Relaxed crystal structures

TlBr (Fm-3m), relaxed in r2SCAN:
{"group": "Fm-3m", "cell": {"a": 6.684}, "sites": [["Tl", "4a", 0, 0, 0], ["Br", "4b", 0.5, 0.5, 0.5]]}

InI (Fm-3m), relaxed in r2SCAN:
{"group": "Fm-3m", "cell": {"a": 6.975}, "sites": [["In", "4a", 0, 0, 0], ["I", "4b", 0.5, 0.5, 0.5]]}

InCl (Fm-3m), relaxed in r2SCAN:
{"group": "Fm-3m", "cell": {"a": 6.386}, "sites": [["In", "4a", 0, 0, 0], ["Cl", "4b", 0.5, 0.5, 0.5]]}

CsAg (Fm-3m), relaxed in r2SCAN:
{"group": "Fm-3m", "cell": {"a": 7.601}, "sites": [["Cs", "4a", 0, 0, 0], ["Ag", "4b", 0.5, 0.5, 0.5]]}

GaI (Fm-3m), relaxed in r2SCAN:
{"group": "Fm-3m", "cell": {"a": 6.578}, "sites": [["Ga", "4a", 0, 0, 0], ["I", "4b", 0.5, 0.5, 0.5]]}
